Relaxed structures: CaCo2Si2N

Films of CaCo2Si2N with (100) faces were cut to different thicknesses. Each has the bulk's composition, and bare surfaces. Indices refer to the conventional cell of the ordered crystal (I4/mmm). The in-plane lattice was held at the bulk's, and all atoms relaxed.

CaCo2Si2N (I4/mmm), relaxed in r2SCAN+rVV10:
{"group": "I4/mmm", "cell": {"a": 3.697, "c": 11.767}, "sites": [["Ca", "2a", 0, 0, 0], ["Co", "4d", 0, 0.5, 0.25], ["N", "2b", 0, 0, 0.5], ["Si", "4e", 0, 0, 0.3534]]}

The (100) surface of CaCo2Si2N (I4/mmm), 3.7 Å film, spin-polarized, relaxed in r2SCAN:
12
Lattice="11.7662 0 0 0 3.7096 0 0 0 14.846" pbc="T T F"
Si 1.7 1.855 6.19
Si 10.066 1.855 6.19
N 0 1.855 6.304
Co 2.879 0 6.717
Co 8.887 0 6.717
Ca 5.883 1.855 7.05
Ca 0 0 7.796
Co 3.004 1.855 8.129
Co 8.762 1.855 8.129
N 5.883 0 8.542
Si 4.183 0 8.656
Si 7.583 0 8.656

The (100) surface of CaCo2Si2N (I4/mmm), 3.7 Å film, spin-polarized, relaxed in PBEsol:
12
Lattice="11.8023 0 0 0 3.6883 0 0 0 14.846" pbc="T T F"
Si 1.708 1.844 6.231
Si 10.095 1.844 6.231
N 0 1.844 6.36
Co 2.882 0 6.721
Co 8.921 0 6.721
Ca 5.901 1.844 7.001
Ca 0 0 7.845
Co 3.019 1.844 8.125
Co 8.783 1.844 8.125
N 5.901 0 8.486
Si 4.193 0 8.615
Si 7.609 0 8.615

The (100) surface of CaCo2Si2N (I4/mmm), 3.7 Å film, spin-polarized, relaxed in r2SCAN+rVV10:
12
Lattice="11.7665 0 0 0 3.6968 0 0 0 14.846" pbc="T T F"
Si 1.699 1.848 6.188
Si 10.067 1.848 6.188
N 0 1.848 6.305
Co 2.883 0 6.717
Co 8.883 0 6.717
Ca 5.883 1.848 7.039
Ca 0 0 7.807
Co 3 1.848 8.129
Co 8.767 1.848 8.129
N 5.883 0 8.541
Si 4.184 0 8.658
Si 7.582 0 8.658

The (100) surface of CaCo2Si2N (I4/mmm), 5.5 Å film, relaxed in r2SCAN:
18
Lattice="11.7662 0 0 0 3.7096 0 0 0 16.692" pbc="T T F"
Si 1.672 1.855 6.42
Si 10.094 1.855 6.42
Co 2.892 0 6.586
Co 8.874 0 6.586
Ca 5.883 1.855 6.618
N 0 1.855 6.652
Ca 0 0 8.346
Si 4.149 0 8.346
N 5.883 0 8.346
Si 7.617 0 8.346
Co 2.973 1.855 8.346
Co 8.794 1.855 8.346
N 0 1.855 10.04
Co 2.892 0 10.106
Co 8.874 0 10.106
Ca 5.883 1.855 10.074
Si 1.672 1.855 10.272
Si 10.094 1.855 10.272

The (100) surface of CaCo2Si2N (I4/mmm), 5.5 Å film, relaxed in PBEsol:
18
Lattice="11.8023 0 0 0 3.6883 0 0 0 16.692" pbc="T T F"
Si 1.679 1.844 6.426
Si 10.123 1.844 6.426
Co 2.904 0 6.581
Co 8.898 0 6.581
Ca 5.901 1.844 6.636
N 0 1.844 6.661
Ca 0 0 8.346
Si 4.161 0 8.346
N 5.901 0 8.346
Si 7.642 0 8.346
Co 2.978 1.844 8.346
Co 8.824 1.844 8.346
N 0 1.844 10.031
Co 2.904 0 10.111
Co 8.898 0 10.111
Ca 5.901 1.844 10.056
Si 1.679 1.844 10.266
Si 10.123 1.844 10.266

The (100) surface of CaCo2Si2N (I4/mmm), 5.5 Å film, relaxed in r2SCAN+rVV10:
18
Lattice="11.7665 0 0 0 3.6968 0 0 0 16.692" pbc="T T F"
Si 1.671 1.848 6.42
Si 10.095 1.848 6.42
Co 2.895 0 6.588
Co 8.871 0 6.588
Ca 5.883 1.848 6.614
N 0 1.848 6.655
Ca 0 0 8.346
Si 4.152 0 8.346
N 5.883 0 8.346
Si 7.615 0 8.346
Co 2.97 1.848 8.346
Co 8.797 1.848 8.346
N 0 1.848 10.037
Co 2.895 0 10.104
Co 8.871 0 10.104
Ca 5.883 1.848 10.078
Si 1.671 1.848 10.272
Si 10.095 1.848 10.272

The (100) surface of CaCo2Si2N (I4/mmm), 7.4 Å film, relaxed in r2SCAN:
24
Lattice="11.7662 0 0 0 3.7096 0 0 0 18.5381" pbc="T T F"
Si 1.685 1.855 6.377
Si 10.082 1.855 6.377
Co 2.911 0 6.604
Co 8.855 0 6.604
N 0 1.855 6.592
Ca 5.883 1.855 6.733
Ca 0 0 8.191
Co 2.962 1.855 8.302
Co 8.804 1.855 8.302
Si 4.155 0 8.41
N 5.883 0 8.427
Si 7.611 0 8.41
N 0 1.855 10.111
Si 1.728 1.855 10.128
Si 10.038 1.855 10.128
Co 2.921 0 10.236
Co 8.845 0 10.236
Ca 5.883 1.855 10.347
Ca 0 0 11.805
N 5.883 0 11.946
Co 2.972 1.855 11.934
Co 8.794 1.855 11.934
Si 4.199 0 12.161
Si 7.568 0 12.161

The (100) surface of CaCo2Si2N (I4/mmm), 7.4 Å film, relaxed in PBEsol:
24
Lattice="11.8023 0 0 0 3.6883 0 0 0 18.5381" pbc="T T F"
Si 1.692 1.844 6.383
Si 10.111 1.844 6.383
Co 2.926 0 6.606
Co 8.877 0 6.606
N 0 1.844 6.596
Ca 5.901 1.844 6.759
Ca 0 0 8.19
Co 2.969 1.844 8.299
Co 8.834 1.844 8.299
Si 4.17 0 8.419
N 5.901 0 8.439
Si 7.633 0 8.419
N 0 1.844 10.099
Si 1.732 1.844 10.12
Si 10.071 1.844 10.12
Co 2.933 0 10.239
Co 8.87 0 10.239
Ca 5.901 1.844 10.348
Ca 0 0 11.779
N 5.901 0 11.942
Co 2.975 1.844 11.932
Co 8.827 1.844 11.932
Si 4.209 0 12.155
Si 7.593 0 12.155

The (100) surface of CaCo2Si2N (I4/mmm), 7.4 Å film, relaxed in r2SCAN+rVV10:
24
Lattice="11.7665 0 0 0 3.6968 0 0 0 18.5381" pbc="T T F"
Si 1.684 1.848 6.379
Si 10.083 1.848 6.379
Co 2.916 0 6.608
Co 8.851 0 6.608
N 0 1.848 6.597
Ca 5.883 1.848 6.73
Ca 0 0 8.198
Co 2.961 1.848 8.303
Co 8.806 1.848 8.303
Si 4.157 0 8.414
N 5.883 0 8.434
Si 7.609 0 8.414
N 0 1.848 10.104
Si 1.726 1.848 10.124
Si 10.041 1.848 10.124
Co 2.922 0 10.236
Co 8.844 0 10.236
Ca 5.883 1.848 10.34
Ca 0 0 11.808
N 5.883 0 11.941
Co 2.967 1.848 11.93
Co 8.799 1.848 11.93
Si 4.2 0 12.159
Si 7.567 0 12.159
